Relaxed structures from a DFT study of S substituting for Co at the coincidence interface of Si-terminated CoSi2(111) with N-terminated wurtzite AlN(000-1)

They can include metastable forms and reference structures, such as a clean host or a free molecule. Learned potentials proposed many of the starting structures, and made any amorphous part.

A slab (Al52Co35N52SSi72, net moment 8 μB), relaxed in r2SCAN with the first 53 atoms held:
212
Lattice="11.2757 0 0 -5.6379 9.765 0 0 0 33.66" pbc="T T F"
N 0.176 6.709 13.651
N 9.715 0.719 13.846
N 4.488 2.232 13.799
N 7.559 2.936 13.782
N -0.649 3.712 13.794
N 2.351 4.533 13.793
N 5.415 5.24 13.789
N -2.798 5.924 13.778
N 3.19 7.514 13.79
N 6.253 8.213 13.85
N -2.012 8.928 13.806
N 0.988 9.7 13.783
N 1.488 1.466 13.862
Al 6.229 1.706 14.346
Al 3.259 0.918 14.441
Al 9.303 2.517 14.44
Al 4.09 4 14.354
Al 7.144 4.7 14.353
Al -1.04 5.482 14.376
Al 1.856 6.281 14.371
Al 4.889 6.96 14.434
Al -0.272 8.388 14.364
Al 1.117 3.248 14.46
Al -3.301 7.631 14.463
Al 2.716 9.279 14.459
Al 0.179 0.21 14.569
Si 2.111 7.807 16.637
Si -1.71 7.852 16.642
Si 2.057 1.276 16.737
Si 9.616 1.294 16.721
Si 0.177 4.501 16.654
Si 5.817 7.832 16.716
Si 5.848 1.311 16.752
Si 3.943 4.515 16.758
Si 7.682 4.557 16.756
Co 0.189 6.721 16.759
Co 0.189 0.208 17.189
Co 3.943 0.233 17.203
Co 7.775 0.165 17.151
Co -1.701 3.445 17.211
Co 1.996 3.418 17.222
Co 3.966 6.725 17.178
Co -3.564 6.808 17.154
Co 5.824 3.458 17.36
Si -1.681 5.663 17.95
Si 2.048 5.628 17.963
Si 0.211 8.884 17.974
Si 7.712 2.344 18.084
Si 0.158 2.354 18.128
Si 3.924 2.384 18.12
Si 5.842 5.656 18.052
Si -3.567 8.929 18.094
Si 3.972 8.88 18.094
N 3.216 0.968 6.536
N 9.28 2.467 6.5
N 4.081 3.968 6.55
N -1.122 5.465 6.548
N 4.951 6.968 6.501
N -0.26 8.471 6.539
N 0.176 0.207 6.617
N 6.244 1.714 6.627
N 1.04 3.209 6.616
N 7.111 4.72 6.625
N 1.91 6.225 6.622
N -3.29 7.731 6.614
N 2.782 9.23 6.613
Al 9.705 0.783 6.947
Al 4.462 2.233 6.927
Al -0.749 3.721 6.897
Al 5.327 5.244 6.912
Al 0.121 6.737 6.909
Al 3.281 7.458 6.939
Al 6.202 8.173 6.949
Al -1.95 9.019 6.909
Al 1.001 9.681 6.95
Al 1.532 1.44 6.964
Al 7.609 2.947 6.953
Al 2.391 4.451 6.957
Al -2.806 5.96 6.951
N 9.731 0.691 8.894
N 1.466 1.464 8.904
N 4.524 2.202 8.908
N 7.544 2.968 8.904
N -0.668 3.696 8.882
N 2.34 4.465 8.896
N 5.394 5.22 8.901
N -2.875 5.972 8.891
N 0.197 6.716 8.889
N 3.206 7.483 8.887
N 6.259 8.24 8.896
N -2.011 8.961 8.888
N 1.063 9.745 8.892
Al -1.113 5.453 9.343
Al -0.262 8.475 9.348
Al 0.181 0.21 9.448
Al 3.212 0.951 9.394
Al 6.247 1.719 9.431
Al 9.299 2.458 9.382
Al 1.045 3.213 9.432
Al 4.093 3.964 9.385
Al 7.111 4.718 9.427
Al 1.918 6.223 9.403
Al 4.954 6.976 9.384
Al -3.296 7.723 9.428
Al 2.784 9.229 9.428
N 3.204 0.952 11.349
N 9.299 2.456 11.333
N 4.084 3.975 11.339
N -1.12 5.448 11.282
N 1.931 6.23 11.313
N 4.948 6.987 11.337
N -0.27 8.48 11.29
N 2.777 9.241 11.349
N 0.181 0.21 11.376
N 6.243 1.711 11.357
N 1.065 3.21 11.358
N 7.126 4.71 11.352
N -3.302 7.707 11.354
Al 0.175 6.718 11.764
Al 9.723 0.714 11.907
Al 1.483 1.459 11.916
Al 4.498 2.216 11.862
Al 7.564 2.951 11.859
Al -0.674 3.714 11.854
Al 2.351 4.488 11.864
Al 5.39 5.232 11.856
Al -2.831 5.955 11.854
Al 3.211 7.489 11.862
Al 6.249 8.222 11.91
Al -1.998 8.958 11.861
Al 1.026 9.711 11.857
Si 7.715 0.202 19.546
Si -3.571 6.734 19.54
Si 0.188 6.72 19.494
Si 3.953 6.718 19.546
Si 0.187 0.207 19.579
Si 3.942 0.217 19.568
Si -1.698 3.459 19.565
Si 2.053 3.459 19.581
Si 5.824 3.466 19.634
Co -1.671 5.65 20.235
Co 2.047 5.654 20.242
Co 0.19 8.865 20.23
Co 7.713 2.364 20.334
Co 5.833 5.653 20.332
Co -3.568 8.891 20.347
Co 3.947 8.884 20.329
Co 0.179 2.375 20.364
Co 3.934 2.375 20.367
Si 2.063 1.294 21.125
Si 5.828 1.27 21.085
Si 9.58 1.285 21.116
Si 0.187 4.558 21.098
Si 3.931 4.567 21.085
Si 7.725 4.554 21.071
Si -1.68 7.804 21.087
Si 2.065 7.803 21.092
Si 5.824 7.809 21.104
Si 7.71 2.38 22.62
Si -1.682 5.641 22.579
Si 2.063 5.645 22.586
Si 5.83 5.64 22.638
Si 0.191 8.881 22.555
Si 3.948 8.885 22.621
Si 0.184 2.378 22.666
Si 3.953 2.376 22.664
Si -3.564 8.89 22.654
Co 2.069 1.292 23.425
Co 5.84 1.271 23.378
Co 9.572 1.283 23.409
Co 0.187 4.562 23.392
Co 3.942 4.561 23.385
Co 7.72 4.55 23.375
Co -1.673 7.804 23.384
Co 2.059 7.813 23.38
Co 5.824 7.81 23.409
Si 5.826 3.467 24.145
Si 0.196 0.211 24.174
Si 3.948 0.204 24.167
Si 7.705 0.2 24.204
Si -1.68 3.474 24.162
Si 2.066 3.477 24.165
Si -3.557 6.72 24.154
Si 0.191 6.713 24.174
Si 3.94 6.717 24.159
Si 5.84 1.286 25.631
Si 2.067 7.811 25.632
Si 2.074 1.264 25.733
Si 9.587 1.293 25.65
Si 0.168 4.569 25.706
Si 3.973 4.568 25.7
Si 7.715 4.58 25.682
Si -1.705 7.787 25.686
Si 5.857 7.792 25.708
Co 2.075 3.467 26.448
Co -3.562 6.718 26.436
Co 0.124 0.203 26.481
Co 4.028 0.201 26.475
Co -1.728 3.409 26.472
Co 5.873 3.409 26.453
Co 0.224 6.787 26.487
Co 3.921 6.785 26.466
Si 7.707 2.266 27.124
Si 0.214 2.4 27.103
Si 3.937 2.395 27.09
Si -1.654 5.619 27.12
Si 2.072 5.608 27.111
Si 5.803 5.614 27.099
Si -3.557 8.916 27.115
Si 3.849 8.944 27.135
Si 0.286 8.941 27.152
S 7.709 0.211 28.273

A slab (Al52Co35N52SSi72, net moment 8 μB), relaxed in r2SCAN with the first 53 atoms held:
212
Lattice="11.2757 0 0 -5.6379 9.765 0 0 0 33.66" pbc="T T F"
N 0.176 6.709 13.651
N 9.715 0.719 13.846
N 4.488 2.232 13.799
N 7.559 2.936 13.782
N -0.649 3.712 13.794
N 2.351 4.533 13.793
N 5.415 5.24 13.789
N -2.798 5.924 13.778
N 3.19 7.514 13.79
N 6.253 8.213 13.85
N -2.012 8.928 13.806
N 0.988 9.7 13.783
N 1.488 1.466 13.862
Al 6.229 1.706 14.346
Al 3.259 0.918 14.441
Al 9.303 2.517 14.44
Al 4.09 4 14.354
Al 7.144 4.7 14.353
Al -1.04 5.482 14.376
Al 1.856 6.281 14.371
Al 4.889 6.96 14.434
Al -0.272 8.388 14.364
Al 1.117 3.248 14.46
Al -3.301 7.631 14.463
Al 2.716 9.279 14.459
Al 0.179 0.21 14.569
Si 2.111 7.807 16.637
Si -1.71 7.852 16.642
Si 2.057 1.276 16.737
Si 9.616 1.294 16.721
Si 0.177 4.501 16.654
Si 5.817 7.832 16.716
Si 5.848 1.311 16.752
Si 3.943 4.515 16.758
Si 7.682 4.557 16.756
Co 0.189 6.721 16.759
Co 0.189 0.208 17.189
Co 3.943 0.233 17.203
Co 7.775 0.165 17.151
Co -1.701 3.445 17.211
Co 1.996 3.418 17.222
Co 3.966 6.725 17.178
Co -3.564 6.808 17.154
Co 5.824 3.458 17.36
Si -1.681 5.663 17.95
Si 2.048 5.628 17.963
Si 0.211 8.884 17.974
Si 7.712 2.344 18.084
Si 0.158 2.354 18.128
Si 3.924 2.384 18.12
Si 5.842 5.656 18.052
Si -3.567 8.929 18.094
Si 3.972 8.88 18.094
N 3.216 0.968 6.537
N 9.28 2.467 6.5
N -1.122 5.465 6.548
N 4.951 6.968 6.5
N -0.26 8.471 6.539
N 0.175 0.207 6.617
N 6.244 1.714 6.627
N 1.04 3.209 6.616
N 4.081 3.968 6.55
N 7.111 4.72 6.625
N 1.91 6.225 6.621
N -3.29 7.731 6.614
N 2.782 9.23 6.613
Al 9.705 0.783 6.947
Al 4.462 2.233 6.928
Al -0.749 3.721 6.897
Al 5.327 5.244 6.912
Al 0.121 6.737 6.909
Al 3.281 7.458 6.939
Al 6.202 8.173 6.949
Al -1.95 9.019 6.909
Al 1.001 9.681 6.95
Al 1.532 1.44 6.964
Al 7.609 2.947 6.953
Al 2.391 4.451 6.957
Al -2.806 5.96 6.951
N 9.731 0.691 8.894
N 1.466 1.464 8.904
N 4.523 2.202 8.908
N 7.544 2.968 8.904
N -0.668 3.696 8.882
N 2.34 4.465 8.897
N 5.394 5.22 8.901
N -2.875 5.972 8.891
N 0.197 6.716 8.888
N 3.206 7.483 8.887
N 6.259 8.24 8.896
N -2.011 8.961 8.888
N 1.062 9.745 8.892
Al -1.113 5.453 9.343
Al -0.262 8.475 9.348
Al 0.181 0.21 9.448
Al 3.212 0.951 9.394
Al 6.247 1.719 9.431
Al 9.299 2.458 9.382
Al 1.045 3.213 9.432
Al 4.093 3.964 9.385
Al 7.111 4.718 9.427
Al 1.918 6.223 9.403
Al 4.954 6.976 9.384
Al -3.296 7.723 9.428
Al 2.784 9.229 9.428
N 3.204 0.952 11.349
N 9.299 2.456 11.333
N 4.084 3.975 11.339
N -1.12 5.448 11.282
N 1.931 6.23 11.313
N 4.948 6.987 11.337
N -0.27 8.48 11.29
N 2.778 9.241 11.349
N 0.181 0.21 11.376
N 6.243 1.71 11.357
N 1.065 3.21 11.358
N 7.126 4.71 11.351
N -3.302 7.707 11.354
Al 0.175 6.718 11.764
Al 9.723 0.715 11.907
Al 1.483 1.459 11.916
Al 4.498 2.216 11.862
Al 7.564 2.951 11.86
Al -0.674 3.714 11.854
Al 2.351 4.488 11.864
Al 5.39 5.232 11.856
Al -2.831 5.955 11.854
Al 3.211 7.489 11.862
Al 6.249 8.222 11.91
Al -1.998 8.958 11.861
Al 1.026 9.711 11.857
Si 7.716 0.201 19.549
Si -3.57 6.735 19.54
Si 0.189 6.722 19.502
Si 3.952 6.721 19.546
Si 0.187 0.207 19.578
Si 3.944 0.215 19.567
Si -1.698 3.459 19.564
Si 2.051 3.458 19.578
Si 5.825 3.465 19.631
Co -1.672 5.649 20.233
Co 2.05 5.649 20.242
Co 0.192 8.869 20.244
Co 7.716 2.362 20.334
Co 5.832 5.654 20.316
Co -3.568 8.893 20.347
Co 3.948 8.886 20.344
Co 0.179 2.373 20.369
Co 3.931 2.374 20.355
Si 2.066 1.294 21.119
Si 5.827 1.275 21.086
Si 9.579 1.288 21.115
Si 0.187 4.56 21.097
Si 3.937 4.566 21.078
Si 7.723 4.558 21.072
Si -1.682 7.802 21.097
Si 2.064 7.8 21.099
Si 5.829 7.803 21.104
Si 3.944 2.379 22.634
Si 7.712 2.377 22.619
Si -1.686 5.639 22.579
Si 2.068 5.639 22.586
Si 5.831 5.642 22.608
Si 0.193 8.888 22.587
Si 0.19 2.383 22.667
Si -3.562 8.89 22.653
Si 3.948 8.887 22.651
Co 2.075 1.298 23.423
Co 5.829 1.297 23.38
Co 9.579 1.296 23.419
Co 0.191 4.563 23.39
Co 3.953 4.554 23.372
Co 7.707 4.551 23.367
Co -1.678 7.8 23.39
Co 2.064 7.802 23.392
Co 5.831 7.799 23.409
Si 0.191 0.207 24.17
Si 3.956 0.194 24.164
Si 7.702 0.194 24.163
Si -1.678 3.479 24.158
Si 2.062 3.481 24.161
Si 5.831 3.468 24.178
Si -3.551 6.723 24.159
Si 0.192 6.722 24.178
Si 3.938 6.726 24.159
Si 5.83 1.295 25.628
Si 3.953 4.552 25.624
Si 7.71 4.55 25.62
Si 2.048 1.28 25.719
Si 9.614 1.281 25.716
Si 0.193 4.53 25.704
Si -1.705 7.816 25.703
Si 2.09 7.817 25.705
Si 5.831 7.833 25.709
Co 0.193 0.209 26.449
Co 3.984 0.274 26.473
Co 7.678 0.275 26.471
Co -1.757 3.462 26.465
Co 2.146 3.461 26.468
Co -3.605 6.66 26.467
Co 0.194 6.72 26.466
Co 3.991 6.662 26.468
Si 0.193 2.421 27.111
Si 4.048 2.437 27.125
Si 7.612 2.439 27.12
Si 5.831 5.52 27.116
Si -1.663 5.65 27.112
Si 2.049 5.649 27.111
Si -3.529 8.867 27.114
Si 0.193 8.86 27.115
Si 3.916 8.868 27.114
S 5.832 3.467 28.256

A slab (Al52Co35N52SSi72, net moment 8 μB), relaxed in r2SCAN with the first 53 atoms held:
212
Lattice="11.2757 0 0 -5.6379 9.765 0 0 0 33.66" pbc="T T F"
N 0.176 6.709 13.651
N 9.715 0.719 13.846
N 4.488 2.232 13.799
N 7.559 2.936 13.782
N -0.649 3.712 13.794
N 2.351 4.533 13.793
N 5.415 5.24 13.789
N -2.798 5.924 13.778
N 3.19 7.514 13.79
N 6.253 8.213 13.85
N -2.012 8.928 13.806
N 0.988 9.7 13.783
N 1.488 1.466 13.862
Al 6.229 1.706 14.346
Al 3.259 0.918 14.441
Al 9.303 2.517 14.44
Al 4.09 4 14.354
Al 7.144 4.7 14.353
Al -1.04 5.482 14.376
Al 1.856 6.281 14.371
Al 4.889 6.96 14.434
Al -0.272 8.388 14.364
Al 1.117 3.248 14.46
Al -3.301 7.631 14.463
Al 2.716 9.279 14.459
Al 0.179 0.21 14.569
Si 2.111 7.807 16.637
Si -1.71 7.852 16.642
Si 2.057 1.276 16.737
Si 9.616 1.294 16.721
Si 0.177 4.501 16.654
Si 5.817 7.832 16.716
Si 5.848 1.311 16.752
Si 3.943 4.515 16.758
Si 7.682 4.557 16.756
Co 0.189 6.721 16.759
Co 0.189 0.208 17.189
Co 3.943 0.233 17.203
Co 7.775 0.165 17.151
Co -1.701 3.445 17.211
Co 1.996 3.418 17.222
Co 3.966 6.725 17.178
Co -3.564 6.808 17.154
Co 5.824 3.458 17.36
Si -1.681 5.663 17.95
Si 2.048 5.628 17.963
Si 0.211 8.884 17.974
Si 7.712 2.344 18.084
Si 0.158 2.354 18.128
Si 3.924 2.384 18.12
Si 5.842 5.656 18.052
Si -3.567 8.929 18.094
Si 3.972 8.88 18.094
N 3.216 0.968 6.537
N 9.28 2.467 6.501
N 4.081 3.968 6.549
N -1.122 5.465 6.548
N 4.951 6.968 6.501
N -0.26 8.471 6.539
N 0.176 0.207 6.617
N 6.244 1.714 6.627
N 1.04 3.209 6.616
N 7.111 4.72 6.625
N 1.91 6.225 6.622
N -3.29 7.731 6.614
N 2.782 9.23 6.614
Al 9.705 0.783 6.947
Al 4.462 2.234 6.927
Al -0.749 3.721 6.897
Al 5.327 5.243 6.912
Al 0.121 6.737 6.909
Al 3.281 7.458 6.939
Al 6.202 8.173 6.949
Al -1.95 9.019 6.909
Al 1.001 9.681 6.95
Al 1.532 1.44 6.964
Al 7.609 2.947 6.953
Al 2.392 4.451 6.957
Al -2.806 5.96 6.951
N 9.731 0.691 8.894
N 1.466 1.464 8.904
N 4.523 2.202 8.908
N 7.544 2.968 8.904
N -0.668 3.696 8.882
N 2.34 4.465 8.896
N 5.394 5.22 8.901
N -2.875 5.972 8.891
N 0.197 6.716 8.889
N 3.206 7.483 8.887
N 6.259 8.24 8.896
N -2.011 8.961 8.888
N 1.062 9.745 8.892
Al -1.113 5.453 9.343
Al -0.262 8.475 9.348
Al 0.181 0.21 9.448
Al 3.212 0.951 9.394
Al 6.247 1.719 9.431
Al 9.299 2.458 9.382
Al 1.045 3.213 9.432
Al 4.093 3.964 9.384
Al 7.111 4.718 9.427
Al 1.918 6.223 9.403
Al 4.954 6.976 9.384
Al -3.296 7.723 9.428
Al 2.784 9.229 9.428
N 3.204 0.952 11.349
N 9.299 2.456 11.333
N 4.084 3.975 11.339
N -1.12 5.448 11.282
N 1.931 6.23 11.313
N 4.948 6.987 11.337
N -0.27 8.48 11.29
N 2.777 9.241 11.349
N 0.181 0.21 11.376
N 6.243 1.71 11.357
N 1.065 3.21 11.358
N 7.126 4.71 11.352
N -3.302 7.707 11.354
Al 0.175 6.718 11.764
Al 9.723 0.715 11.907
Al 1.483 1.459 11.916
Al 4.498 2.216 11.862
Al 7.564 2.951 11.859
Al -0.674 3.714 11.854
Al 2.351 4.488 11.864
Al 5.39 5.232 11.856
Al -2.831 5.955 11.854
Al 3.211 7.489 11.862
Al 6.249 8.222 11.91
Al -1.998 8.958 11.861
Al 1.026 9.711 11.857
Si -3.571 6.733 19.54
Si 0.189 6.721 19.493
Si 3.953 6.718 19.547
Si 0.186 0.207 19.576
Si 3.945 0.217 19.567
Si 7.714 0.203 19.55
Si -1.7 3.46 19.565
Si 2.055 3.459 19.579
Si 5.825 3.466 19.637
Co -1.669 5.652 20.235
Co 2.046 5.651 20.244
Co 0.192 8.865 20.246
Co 7.715 2.363 20.345
Co 5.832 5.653 20.327
Co -3.566 8.892 20.331
Co 3.944 8.884 20.328
Co 0.179 2.377 20.354
Co 3.934 2.375 20.366
Si 2.062 1.292 21.116
Si 5.827 1.274 21.093
Si 9.584 1.285 21.112
Si 0.186 4.553 21.087
Si 3.936 4.567 21.086
Si 7.723 4.558 21.078
Si -1.688 7.805 21.086
Si 2.069 7.803 21.09
Si 5.829 7.809 21.102
Si 0.189 2.385 22.64
Si 7.715 2.375 22.649
Si -1.682 5.643 22.579
Si 2.063 5.641 22.585
Si 5.83 5.645 22.637
Si -3.562 8.89 22.624
Si 0.193 8.882 22.587
Si 3.946 8.886 22.622
Si 3.942 2.377 22.663
Co 2.055 1.288 23.409
Co 5.829 1.278 23.392
Co 9.598 1.283 23.403
Co 0.19 4.556 23.383
Co 3.936 4.563 23.386
Co 7.724 4.559 23.378
Co -1.685 7.805 23.382
Co 2.068 7.805 23.386
Co 5.83 7.821 23.395
Si 5.831 3.468 24.144
Si 0.19 0.209 24.22
Si 3.958 0.205 24.164
Si 7.699 0.204 24.166
Si -1.688 3.475 24.159
Si 2.07 3.479 24.164
Si -3.558 6.715 24.157
Si 0.192 6.722 24.163
Si 3.944 6.718 24.16
Si 9.587 1.296 25.648
Si 5.831 7.806 25.641
Si 2.073 1.297 25.65
Si 5.83 1.26 25.707
Si 0.191 4.584 25.686
Si 3.92 4.57 25.702
Si 7.74 4.571 25.697
Si -1.659 7.792 25.685
Si 2.043 7.79 25.687
Co 5.831 3.468 26.428
Co 0.192 6.721 26.446
Co 3.88 0.204 26.474
Co 7.783 0.204 26.475
Co -1.646 3.409 26.468
Co 2.029 3.409 26.474
Co -3.596 6.787 26.467
Co 3.983 6.788 26.47
Si 0.191 2.288 27.148
Si 3.978 2.399 27.091
Si 7.683 2.397 27.089
Si -1.716 5.62 27.115
Si 2.101 5.622 27.118
Si 5.832 5.605 27.089
Si -3.648 8.937 27.149
Si 0.194 8.921 27.12
Si 4.025 8.933 27.159
S 0.191 0.208 28.255
